Relaxed structures from a DFT study of N at the Σ9 (221)[1-10] symmetric tilt grain boundary in fcc Ir

They can include metastable forms and reference structures, such as a clean host or a free molecule. Learned potentials proposed many of the starting structures, and made any amorphous part.

A periodic cell (Ir152N), relaxed in r2SCAN with the first 24 atoms held:
153
Lattice="5.4376 8.1564 0 -5.4376 8.1564 0 0 0 24.9579" pbc="T T T"
Ir -3.399 6.175 0.545
Ir -0.68 6.175 0.545
Ir 2.039 6.175 0.545
Ir -0.68 14.331 0.545
Ir -4.758 8.354 1.165
Ir -2.039 8.355 1.165
Ir 0.68 8.355 1.165
Ir 3.399 8.355 1.165
Ir -0.68 2.534 1.722
Ir -3.399 10.689 1.722
Ir -0.68 10.69 1.722
Ir 2.039 10.69 1.722
Ir -2.039 6.612 23.236
Ir 0.68 6.612 23.236
Ir 3.399 6.612 23.236
Ir 0.68 14.768 23.236
Ir -0.68 4.277 23.792
Ir 2.039 4.277 23.792
Ir -0.68 12.433 23.792
Ir 2.039 12.433 23.792
Ir 0.68 2.096 24.413
Ir -2.039 10.253 24.413
Ir 0.68 10.253 24.413
Ir 3.399 10.253 24.413
Ir -2.04 4.754 2.403
Ir 0.68 4.755 2.399
Ir -2.04 12.912 2.399
Ir 0.681 12.911 2.403
Ir -3.398 7.02 3.052
Ir -0.68 7.019 3.052
Ir 2.039 7.02 3.052
Ir -0.68 15.175 3.052
Ir 0.679 1.136 3.671
Ir -2.039 9.293 3.671
Ir 0.679 9.293 3.671
Ir 3.399 9.293 3.671
Ir -0.681 3.387 4.301
Ir 2.039 3.386 4.298
Ir -0.679 11.544 4.3
Ir 2.039 11.546 4.301
Ir -2.039 5.659 4.97
Ir 0.678 5.655 4.96
Ir 3.398 5.655 4.959
Ir 0.677 13.814 4.969
Ir -3.398 7.942 5.596
Ir -0.68 7.942 5.597
Ir 2.039 7.939 5.593
Ir 4.759 7.942 5.597
Ir 0.678 2.022 6.237
Ir -2.037 10.178 6.237
Ir 0.678 10.187 6.232
Ir 3.401 10.186 6.232
Ir -0.678 4.28 6.864
Ir 2.039 4.27 6.862
Ir -0.683 12.436 6.863
Ir 2.039 12.435 6.868
Ir -2.039 6.562 7.492
Ir 0.687 6.553 7.487
Ir 3.393 6.553 7.488
Ir 0.681 14.717 7.492
Ir 2.038 8.83 8.124
Ir -3.399 8.822 8.169
Ir -0.676 8.816 8.179
Ir 4.753 8.815 8.178
Ir 0.677 2.918 8.779
Ir -2.036 11.075 8.779
Ir 0.676 11.09 8.779
Ir 3.402 11.09 8.779
Ir -3.398 5.205 9.407
Ir -0.674 5.219 9.416
Ir 2.038 5.163 9.387
Ir -0.685 13.374 9.415
Ir -4.746 7.46 10.081
Ir -2.051 7.462 10.082
Ir 0.635 7.458 10.092
Ir 3.444 7.458 10.092
Ir 2.038 9.769 10.74
Ir -0.65 1.544 10.759
Ir -3.398 9.677 10.766
Ir -0.709 9.702 10.76
Ir 0.665 3.837 11.284
Ir -2.041 3.866 11.281
Ir -2.026 11.993 11.284
Ir 0.682 12.022 11.282
N 2.039 7.886 11.507
Ir -3.399 6.04 11.942
Ir 2.039 5.887 12.01
Ir -0.696 6.012 11.958
Ir -0.663 14.168 11.958
Ir 0.684 1.988 13.039
Ir -2.042 10.145 13.039
Ir 0.656 10.199 13.048
Ir 3.424 10.198 13.047
Ir -3.399 7.961 13.647
Ir -0.688 7.965 13.65
Ir 2.038 7.992 13.594
Ir 4.764 7.965 13.65
Ir -2.046 5.643 14.229
Ir 0.662 5.64 14.245
Ir 3.412 5.639 14.245
Ir 0.683 13.799 14.229
Ir -0.679 3.411 14.896
Ir 2.038 3.406 14.899
Ir -0.683 11.567 14.896
Ir 2.038 11.565 14.896
Ir 0.681 1.141 15.549
Ir -2.043 9.298 15.548
Ir 0.681 9.298 15.537
Ir 3.396 9.299 15.537
Ir -3.399 7.029 16.173
Ir -0.678 7.029 16.167
Ir 2.039 7.027 16.159
Ir -0.681 15.185 16.167
Ir -2.039 4.77 16.799
Ir 0.679 4.769 16.795
Ir -2.04 12.925 16.796
Ir 0.679 12.926 16.798
Ir -0.683 2.494 17.462
Ir -3.399 10.654 17.465
Ir -0.678 10.65 17.463
Ir 2.038 10.652 17.461
Ir -4.759 8.37 18.095
Ir -2.04 8.37 18.095
Ir 0.681 8.367 18.089
Ir 3.396 8.367 18.089
Ir -3.399 6.122 18.727
Ir -0.678 6.123 18.727
Ir 2.039 6.122 18.739
Ir -0.682 14.28 18.727
Ir -2.039 3.875 19.362
Ir 0.679 3.874 19.362
Ir -2.039 12.031 19.363
Ir 0.68 12.032 19.362
Ir -0.681 1.591 19.989
Ir -3.399 9.749 19.991
Ir -0.679 9.748 19.989
Ir 2.039 9.747 19.988
Ir -4.759 7.48 20.659
Ir -2.039 7.479 20.659
Ir 0.678 7.48 20.659
Ir 3.399 7.48 20.659
Ir -3.399 5.222 21.284
Ir -0.681 5.222 21.285
Ir 2.038 5.222 21.282
Ir -0.68 13.378 21.285
Ir 0.68 2.946 21.907
Ir -2.039 11.102 21.907
Ir 0.68 11.103 21.905
Ir 3.399 11.103 21.905
Ir -3.398 8.837 22.56
Ir -0.679 8.838 22.559
Ir 2.04 8.839 22.559
Ir 4.758 8.838 22.558

A periodic cell (Ir151N), relaxed in r2SCAN with the first 24 atoms held:
152
Lattice="5.4376 8.1564 0 -5.4376 8.1564 0 0 0 24.9579" pbc="T T T"
Ir -3.399 6.175 0.545
Ir -0.68 6.175 0.545
Ir 2.039 6.175 0.545
Ir -0.68 14.331 0.545
Ir -4.758 8.354 1.165
Ir -2.039 8.355 1.165
Ir 0.68 8.355 1.165
Ir 3.399 8.355 1.165
Ir -0.68 2.534 1.722
Ir -3.399 10.689 1.722
Ir -0.68 10.69 1.722
Ir 2.039 10.69 1.722
Ir -2.039 6.612 23.236
Ir 0.68 6.612 23.236
Ir 3.399 6.612 23.236
Ir 0.68 14.768 23.236
Ir -0.68 4.277 23.792
Ir 2.039 4.277 23.792
Ir -0.68 12.433 23.792
Ir 2.039 12.433 23.792
Ir 0.68 2.096 24.413
Ir -2.039 10.253 24.413
Ir 0.68 10.253 24.413
Ir 3.399 10.253 24.413
Ir -2.038 4.759 2.406
Ir 0.679 4.759 2.407
Ir -2.038 12.918 2.41
Ir 0.678 12.919 2.41
Ir -3.398 7.026 3.058
Ir -0.679 7.029 3.057
Ir 2.039 7.027 3.058
Ir -0.679 15.184 3.059
Ir 0.68 1.148 3.678
Ir -2.039 9.305 3.687
Ir 0.68 9.305 3.686
Ir 3.398 9.304 3.678
Ir -0.68 3.404 4.308
Ir 2.037 3.401 4.311
Ir -0.68 11.565 4.33
Ir 2.04 11.557 4.31
Ir -2.041 5.674 4.979
Ir 0.68 5.675 4.979
Ir 3.396 5.676 4.979
Ir 0.681 13.832 4.979
Ir -3.397 7.958 5.61
Ir -0.68 7.958 5.612
Ir 2.039 7.958 5.609
Ir 4.758 7.953 5.607
Ir 0.683 2.05 6.242
Ir 3.395 10.207 6.242
Ir -2.041 10.203 6.254
Ir 0.682 10.203 6.254
Ir -0.68 4.298 6.878
Ir 2.041 4.302 6.885
Ir -0.68 12.461 6.897
Ir 2.036 12.459 6.884
Ir -2.042 6.581 7.51
Ir 0.683 6.581 7.511
Ir 3.405 6.586 7.522
Ir 0.675 14.742 7.522
Ir 4.758 8.86 8.132
Ir -3.398 8.853 8.188
Ir -0.679 8.86 8.183
Ir 2.039 8.852 8.188
Ir 0.682 2.951 8.806
Ir -2.035 11.124 8.824
Ir 0.676 11.125 8.822
Ir 3.396 11.106 8.806
Ir -0.681 5.223 9.419
Ir -3.422 5.236 9.458
Ir 2.062 5.236 9.458
Ir -0.681 13.367 9.463
Ir -2.035 7.496 10.078
Ir 0.675 7.497 10.079
Ir 3.365 7.472 10.149
Ir -4.723 7.473 10.151
Ir -0.682 1.566 10.766
Ir -0.68 9.74 10.761
Ir -3.362 9.764 10.755
Ir 2.003 9.763 10.755
Ir -2.031 3.885 11.315
Ir 0.67 3.885 11.314
Ir -2.024 12.127 11.401
Ir 0.664 12.119 11.395
N 4.758 7.834 11.529
Ir -3.355 6.063 11.938
Ir -0.681 6.073 11.935
Ir 1.991 6.066 11.937
Ir 0.695 1.999 13.039
Ir -2.033 10.125 13.027
Ir 0.675 10.124 13.027
Ir 3.382 10.156 13.04
Ir 4.757 7.886 13.515
Ir -3.398 7.941 13.644
Ir 2.035 7.939 13.646
Ir -0.681 7.948 13.657
Ir 3.42 5.57 14.086
Ir 0.655 13.732 14.096
Ir -2.036 5.599 14.206
Ir 0.672 5.6 14.207
Ir -0.681 3.377 14.889
Ir 2.032 3.381 14.88
Ir 2.041 11.537 14.881
Ir -0.681 11.553 14.87
Ir 0.669 1.104 15.525
Ir -2.039 9.273 15.533
Ir 0.677 9.273 15.533
Ir 3.41 9.258 15.524
Ir -3.406 6.991 16.138
Ir 2.045 6.989 16.138
Ir -0.68 15.129 16.073
Ir -0.68 6.998 16.158
Ir -2.044 4.745 16.785
Ir 0.683 4.746 16.785
Ir -2.038 12.904 16.77
Ir 0.677 12.903 16.771
Ir -0.681 2.47 17.45
Ir -3.404 10.626 17.443
Ir -0.681 10.636 17.441
Ir 2.043 10.625 17.444
Ir -4.766 8.337 18.065
Ir -2.046 8.345 18.07
Ir 0.685 8.345 18.07
Ir 3.404 8.337 18.067
Ir -3.404 6.104 18.712
Ir -0.68 6.102 18.717
Ir 2.043 6.104 18.712
Ir -0.68 14.261 18.718
Ir -2.042 12.015 19.338
Ir 0.681 12.015 19.338
Ir -2.038 3.858 19.354
Ir 0.678 3.858 19.354
Ir -0.681 1.572 19.977
Ir -3.402 9.728 19.973
Ir -0.68 9.726 19.968
Ir 2.041 9.728 19.974
Ir -4.758 7.466 20.648
Ir -2.041 7.466 20.649
Ir 3.398 7.466 20.649
Ir 0.68 7.466 20.65
Ir -3.4 5.211 21.277
Ir -0.68 5.21 21.276
Ir 2.039 5.21 21.276
Ir -0.68 13.367 21.271
Ir 0.68 2.937 21.899
Ir -2.04 11.094 21.891
Ir 0.68 11.093 21.89
Ir 3.398 11.094 21.899
Ir -0.679 8.833 22.549
Ir -3.398 8.832 22.552
Ir 2.04 8.832 22.552
Ir 4.759 8.832 22.553

A periodic cell (Ir152N), relaxed in r2SCAN with the first 24 atoms held:
153
Lattice="5.4376 8.1564 0 -5.4376 8.1564 0 0 0 24.9579" pbc="T T T"
Ir -3.399 6.175 0.545
Ir -0.68 6.175 0.545
Ir 2.039 6.175 0.545
Ir -0.68 14.331 0.545
Ir -4.758 8.354 1.165
Ir -2.039 8.355 1.165
Ir 0.68 8.355 1.165
Ir 3.399 8.355 1.165
Ir -0.68 2.534 1.722
Ir -3.399 10.689 1.722
Ir -0.68 10.69 1.722
Ir 2.039 10.69 1.722
Ir -2.039 6.612 23.236
Ir 0.68 6.612 23.236
Ir 3.399 6.612 23.236
Ir 0.68 14.768 23.236
Ir -0.68 4.277 23.792
Ir 2.039 4.277 23.792
Ir -0.68 12.433 23.792
Ir 2.039 12.433 23.792
Ir 0.68 2.096 24.413
Ir -2.039 10.253 24.413
Ir 0.68 10.253 24.413
Ir 3.399 10.253 24.413
Ir -2.039 4.758 2.393
Ir 0.68 4.759 2.397
Ir -2.04 12.916 2.396
Ir 0.679 12.915 2.392
Ir -3.398 7.023 3.046
Ir -0.679 7.025 3.047
Ir 2.039 7.026 3.049
Ir -0.68 15.181 3.046
Ir 0.679 1.145 3.667
Ir -2.039 9.302 3.667
Ir 0.68 9.302 3.666
Ir 3.398 9.302 3.666
Ir -0.681 3.401 4.294
Ir 2.039 3.401 4.296
Ir -0.68 11.557 4.294
Ir 2.039 11.557 4.293
Ir -2.041 5.672 4.956
Ir 0.678 5.67 4.962
Ir 3.398 5.67 4.962
Ir 0.68 13.828 4.956
Ir -3.399 7.958 5.582
Ir -0.68 7.956 5.584
Ir 2.04 7.955 5.589
Ir 4.758 7.955 5.584
Ir 0.678 2.046 6.222
Ir -2.039 10.202 6.221
Ir 0.679 10.199 6.221
Ir 3.399 10.199 6.221
Ir -0.686 4.297 6.852
Ir 2.038 4.294 6.861
Ir 2.039 12.442 6.854
Ir -0.675 12.453 6.852
Ir -2.041 6.574 7.475
Ir 0.679 6.581 7.482
Ir 3.4 6.581 7.482
Ir 0.683 14.731 7.475
Ir -3.399 8.838 8.135
Ir -0.679 8.841 8.15
Ir 2.039 8.843 8.156
Ir 4.757 8.841 8.15
Ir 0.674 2.944 8.773
Ir -2.033 11.1 8.773
Ir 0.681 11.1 8.773
Ir 3.398 11.101 8.774
Ir -3.4 5.214 9.389
Ir -0.689 5.23 9.394
Ir 2.039 5.233 9.391
Ir -0.672 13.386 9.393
Ir -4.762 7.473 10.052
Ir -2.035 7.474 10.052
Ir 0.676 7.487 10.06
Ir 3.404 7.488 10.061
Ir -0.719 1.558 10.71
Ir -3.4 9.706 10.653
Ir -0.641 9.713 10.711
Ir 2.039 9.704 10.757
Ir -2.04 3.876 11.29
Ir 0.669 3.949 11.262
Ir 0.678 12.031 11.289
Ir -2.031 12.104 11.26
Ir -3.4 6.019 11.916
Ir -0.688 6.077 11.923
Ir 2.038 6.083 11.925
Ir -0.673 14.232 11.924
N -3.396 9.176 12.527
Ir 0.565 2.186 13.013
Ir 0.68 10.145 13.032
Ir 3.399 10.147 13.032
Ir -1.921 10.345 13.014
Ir 2.039 7.968 13.648
Ir -0.671 7.942 13.676
Ir 4.75 7.942 13.677
Ir -3.398 7.75 13.77
Ir -2.031 5.584 14.21
Ir 0.675 5.626 14.212
Ir 3.399 5.627 14.212
Ir 0.668 13.742 14.212
Ir -0.689 3.393 14.935
Ir 2.038 3.413 14.926
Ir -0.673 11.549 14.937
Ir 2.039 11.537 14.917
Ir 3.404 9.282 15.549
Ir 0.692 1.113 15.551
Ir -2.051 9.27 15.551
Ir 0.675 9.281 15.55
Ir -3.4 6.99 16.234
Ir -0.682 7.006 16.175
Ir 2.04 7.008 16.166
Ir -0.678 15.162 16.175
Ir -2.045 4.753 16.822
Ir 0.673 4.758 16.81
Ir -2.033 12.915 16.81
Ir 0.686 12.91 16.821
Ir -0.679 2.483 17.479
Ir -3.398 10.643 17.465
Ir -0.68 10.638 17.48
Ir 2.039 10.637 17.476
Ir -4.757 8.353 18.102
Ir -2.041 8.352 18.101
Ir 0.679 8.357 18.096
Ir 3.398 8.357 18.095
Ir -0.681 6.11 18.736
Ir 2.039 6.114 18.731
Ir -0.679 14.267 18.736
Ir -3.399 6.101 18.782
Ir -2.038 3.862 19.374
Ir 0.68 3.866 19.368
Ir -2.04 12.022 19.367
Ir 0.678 12.019 19.375
Ir -0.679 1.579 19.999
Ir -3.398 9.74 19.996
Ir -0.68 9.735 20
Ir 2.039 9.733 19.995
Ir -4.759 7.475 20.666
Ir -2.038 7.476 20.666
Ir 0.679 7.473 20.663
Ir 3.398 7.473 20.664
Ir -3.399 5.212 21.3
Ir -0.678 5.217 21.291
Ir 2.039 5.216 21.285
Ir -0.682 13.373 21.291
Ir 0.68 2.942 21.907
Ir -2.039 11.098 21.907
Ir 0.681 11.095 21.91
Ir 3.398 11.096 21.91
Ir -3.398 8.835 22.566
Ir -0.679 8.834 22.566
Ir 2.04 8.833 22.566
Ir 4.758 8.835 22.565

A periodic cell (Ir152N), relaxed in r2SCAN with the first 24 atoms held:
153
Lattice="5.4376 8.1564 0 -5.4376 8.1564 0 0 0 24.9579" pbc="T T T"
Ir -3.399 6.175 0.545
Ir -0.68 6.175 0.545
Ir 2.039 6.175 0.545
Ir -0.68 14.331 0.545
Ir -4.758 8.354 1.165
Ir -2.039 8.355 1.165
Ir 0.68 8.355 1.165
Ir 3.399 8.355 1.165
Ir -0.68 2.534 1.722
Ir -3.399 10.689 1.722
Ir -0.68 10.69 1.722
Ir 2.039 10.69 1.722
Ir -2.039 6.612 23.236
Ir 0.68 6.612 23.236
Ir 3.399 6.612 23.236
Ir 0.68 14.768 23.236
Ir -0.68 4.277 23.792
Ir 2.039 4.277 23.792
Ir -0.68 12.433 23.792
Ir 2.039 12.433 23.792
Ir 0.68 2.096 24.413
Ir -2.039 10.253 24.413
Ir 0.68 10.253 24.413
Ir 3.399 10.253 24.413
Ir -2.04 4.755 2.398
Ir 0.679 4.756 2.399
Ir -2.039 12.912 2.398
Ir 0.68 12.913 2.402
Ir -3.399 7.021 3.053
Ir -0.68 7.022 3.051
Ir 2.04 7.022 3.051
Ir -0.68 15.178 3.054
Ir 0.68 1.139 3.673
Ir -2.039 9.295 3.672
Ir 0.679 9.295 3.673
Ir 3.399 9.295 3.672
Ir -0.681 3.394 4.3
Ir 2.039 3.394 4.3
Ir -0.681 11.55 4.299
Ir 2.039 11.549 4.3
Ir 0.679 5.658 4.949
Ir -2.037 5.663 4.967
Ir 3.394 5.663 4.966
Ir 0.679 13.818 4.969
Ir -3.399 7.945 5.596
Ir -0.678 7.944 5.597
Ir 2.038 7.944 5.597
Ir 4.758 7.946 5.596
Ir 0.68 2.031 6.233
Ir -2.038 10.188 6.232
Ir 0.68 10.193 6.227
Ir 3.398 10.188 6.232
Ir -0.677 4.285 6.867
Ir 2.036 4.285 6.868
Ir -0.681 12.44 6.864
Ir 2.04 12.441 6.864
Ir -2.037 6.565 7.495
Ir 0.68 6.562 7.505
Ir 3.398 6.565 7.494
Ir 0.68 14.721 7.494
Ir -3.401 8.827 8.168
Ir -0.686 8.828 8.162
Ir 2.045 8.827 8.161
Ir 4.761 8.828 8.168
Ir 0.68 2.923 8.781
Ir -2.043 11.091 8.774
Ir 0.681 11.092 8.778
Ir 3.402 11.091 8.774
Ir -3.397 5.211 9.41
Ir -0.677 5.196 9.408
Ir 2.036 5.196 9.407
Ir -0.681 13.367 9.409
Ir -4.758 7.463 10.082
Ir -2.061 7.468 10.065
Ir 0.68 7.549 10.065
Ir 3.421 7.468 10.063
Ir -0.693 9.734 10.72
Ir 2.052 9.734 10.719
Ir -0.679 1.534 10.756
Ir -3.4 9.691 10.756
Ir -2.054 3.845 11.272
Ir 0.679 3.828 11.276
Ir -2.025 12.002 11.272
Ir 0.679 12.038 11.285
Ir -3.39 6.035 11.937
Ir -0.69 14.191 11.937
Ir -0.742 5.965 11.996
Ir 2.099 5.966 11.995
N 0.678 7.406 12.061
Ir 0.68 1.978 13.03
Ir -2.038 10.148 13.022
Ir 3.399 10.146 13.021
Ir 0.68 10.215 13.034
Ir -3.395 7.957 13.648
Ir -0.677 7.978 13.643
Ir 2.032 7.979 13.642
Ir 4.751 7.956 13.649
Ir -2.056 5.622 14.243
Ir 3.411 5.621 14.243
Ir 0.678 13.794 14.218
Ir 0.678 5.6 14.286
Ir -0.682 3.39 14.895
Ir 2.038 3.39 14.895
Ir -0.686 11.561 14.892
Ir 2.042 11.56 14.892
Ir 0.678 1.128 15.542
Ir -2.021 9.28 15.525
Ir 3.378 9.28 15.525
Ir 0.678 9.315 15.567
Ir -3.398 7.019 16.17
Ir -0.679 7.013 16.183
Ir 2.038 7.013 16.183
Ir -0.681 15.175 16.17
Ir -2.039 4.755 16.801
Ir 0.679 4.751 16.808
Ir -2.041 12.911 16.802
Ir 0.679 12.918 16.794
Ir -0.679 2.487 17.466
Ir -3.401 10.643 17.467
Ir -0.684 10.648 17.464
Ir 2.042 10.649 17.464
Ir -4.759 8.365 18.091
Ir -2.043 8.365 18.092
Ir 0.679 8.364 18.093
Ir 3.401 8.364 18.092
Ir -3.399 6.117 18.726
Ir -0.68 6.116 18.732
Ir 2.038 6.117 18.731
Ir -0.68 14.273 18.726
Ir -2.041 3.87 19.365
Ir 0.68 3.87 19.371
Ir -2.039 12.027 19.366
Ir 0.679 12.029 19.36
Ir -0.68 1.588 19.992
Ir -3.399 9.744 19.992
Ir -0.68 9.745 19.989
Ir 2.039 9.744 19.989
Ir -4.759 7.476 20.658
Ir -2.04 7.476 20.659
Ir 0.679 7.477 20.66
Ir 3.398 7.477 20.659
Ir -3.4 5.219 21.284
Ir -0.681 5.219 21.284
Ir 2.038 5.22 21.284
Ir -0.68 13.376 21.284
Ir 0.68 2.944 21.909
Ir -2.04 11.101 21.907
Ir 0.68 11.102 21.906
Ir 3.399 11.101 21.907
Ir -3.398 8.836 22.559
Ir -0.679 8.837 22.558
Ir 2.04 8.837 22.558
Ir 4.759 8.836 22.559

A periodic cell (Ir152N), relaxed in r2SCAN with the first 24 atoms held:
153
Lattice="5.4376 8.1564 0 -5.4376 8.1564 0 0 0 24.9579" pbc="T T T"
Ir -3.399 6.175 0.545
Ir -0.68 6.175 0.545
Ir 2.039 6.175 0.545
Ir -0.68 14.331 0.545
Ir -4.758 8.354 1.165
Ir -2.039 8.355 1.165
Ir 0.68 8.355 1.165
Ir 3.399 8.355 1.165
Ir -0.68 2.534 1.722
Ir -3.399 10.689 1.722
Ir -0.68 10.69 1.722
Ir 2.039 10.69 1.722
Ir -2.039 6.612 23.236
Ir 0.68 6.612 23.236
Ir 3.399 6.612 23.236
Ir 0.68 14.768 23.236
Ir -0.68 4.277 23.792
Ir 2.039 4.277 23.792
Ir -0.68 12.433 23.792
Ir 2.039 12.433 23.792
Ir 0.68 2.096 24.413
Ir -2.039 10.253 24.413
Ir 0.68 10.253 24.413
Ir 3.399 10.253 24.413
Ir -2.039 4.759 2.401
Ir 0.68 4.759 2.403
Ir -2.039 12.915 2.401
Ir 0.68 12.917 2.409
Ir -3.397 7.027 3.048
Ir -0.68 15.184 3.049
Ir -0.679 7.026 3.052
Ir 2.039 7.026 3.052
Ir 0.679 1.144 3.676
Ir -2.04 9.3 3.673
Ir 0.68 9.3 3.673
Ir 3.399 9.3 3.673
Ir -0.68 3.4 4.299
Ir 2.039 3.399 4.3
Ir -0.682 11.553 4.303
Ir 2.041 11.553 4.303
Ir -2.045 5.675 4.967
Ir 0.679 5.672 4.97
Ir 3.404 5.675 4.968
Ir 0.679 13.834 4.958
Ir -3.401 7.955 5.6
Ir -0.68 7.955 5.598
Ir 2.04 7.954 5.598
Ir 4.762 7.955 5.601
Ir 0.68 2.046 6.232
Ir -2.041 10.197 6.236
Ir 0.68 10.197 6.233
Ir 3.4 10.197 6.237
Ir -0.685 4.3 6.858
Ir 2.044 4.301 6.859
Ir -0.674 12.455 6.863
Ir 2.034 12.455 6.863
Ir -2.044 6.578 7.499
Ir 0.68 6.577 7.495
Ir 3.406 6.579 7.499
Ir 0.68 14.741 7.524
Ir -3.397 8.836 8.173
Ir -0.678 8.837 8.171
Ir 2.038 8.837 8.171
Ir 4.759 8.836 8.175
Ir 0.681 2.962 8.76
Ir -2.026 11.118 8.768
Ir 0.68 11.101 8.778
Ir 3.386 11.118 8.768
Ir -3.405 5.229 9.414
Ir -0.68 5.229 9.412
Ir 2.039 5.231 9.414
Ir -0.674 13.386 9.414
Ir -2.028 7.478 10.077
Ir 0.681 7.481 10.081
Ir 3.388 7.478 10.078
Ir -4.757 7.534 10.285
Ir -0.727 1.648 10.655
Ir -0.672 9.704 10.743
Ir 2.033 9.706 10.742
Ir -3.349 9.804 10.652
Ir -2.03 3.862 11.29
Ir 0.68 3.902 11.286
Ir -2.048 12.019 11.289
Ir 0.679 12.007 11.287
Ir -0.681 6.053 11.936
Ir 2.041 6.053 11.937
Ir -3.36 5.96 11.955
Ir -0.719 14.117 11.955
N -4.761 8.265 12.262
Ir 0.681 2 12.989
Ir -2.017 10.127 13.021
Ir 0.68 10.118 13.02
Ir 3.378 10.128 13.022
Ir -3.358 7.907 13.658
Ir -0.673 7.943 13.661
Ir 2.03 7.944 13.66
Ir 4.714 7.907 13.658
Ir -2.032 5.61 14.23
Ir 0.678 5.612 14.212
Ir 3.388 5.61 14.23
Ir 0.678 13.744 14.216
Ir -0.678 3.374 14.866
Ir 2.035 3.374 14.866
Ir -0.686 11.535 14.894
Ir 2.043 11.535 14.893
Ir -2.052 9.27 15.535
Ir 0.678 9.279 15.548
Ir 3.409 9.27 15.535
Ir 0.678 1.13 15.59
Ir -3.401 6.994 16.18
Ir -0.677 7.003 16.175
Ir 2.036 7.003 16.174
Ir -0.678 15.15 16.18
Ir -2.038 4.74 16.792
Ir 0.679 4.746 16.789
Ir -2.042 12.897 16.792
Ir 0.679 12.895 16.788
Ir -0.684 2.481 17.461
Ir -3.395 10.637 17.461
Ir -0.679 10.636 17.467
Ir 2.037 10.636 17.467
Ir -4.759 8.346 18.091
Ir -2.038 8.35 18.091
Ir 0.679 8.357 18.092
Ir 3.396 8.351 18.091
Ir -3.398 6.103 18.73
Ir -0.68 6.105 18.724
Ir 2.038 6.105 18.724
Ir -0.682 14.259 18.73
Ir -2.037 3.862 19.363
Ir 0.68 3.862 19.361
Ir -2.042 12.018 19.363
Ir 0.68 12.019 19.363
Ir -0.681 1.579 19.987
Ir -3.399 9.735 19.988
Ir -0.681 9.734 19.99
Ir 2.039 9.735 19.99
Ir -4.758 7.468 20.656
Ir -2.038 7.468 20.658
Ir 0.679 7.469 20.658
Ir 3.396 7.467 20.659
Ir -3.399 5.214 21.285
Ir -0.68 5.213 21.283
Ir 2.038 5.213 21.283
Ir -0.681 13.37 21.285
Ir 0.68 2.941 21.905
Ir -2.038 11.096 21.905
Ir 0.68 11.097 21.906
Ir 3.398 11.097 21.905
Ir -3.399 8.833 22.555
Ir -0.678 8.833 22.558
Ir 2.039 8.833 22.558
Ir 4.76 8.833 22.555
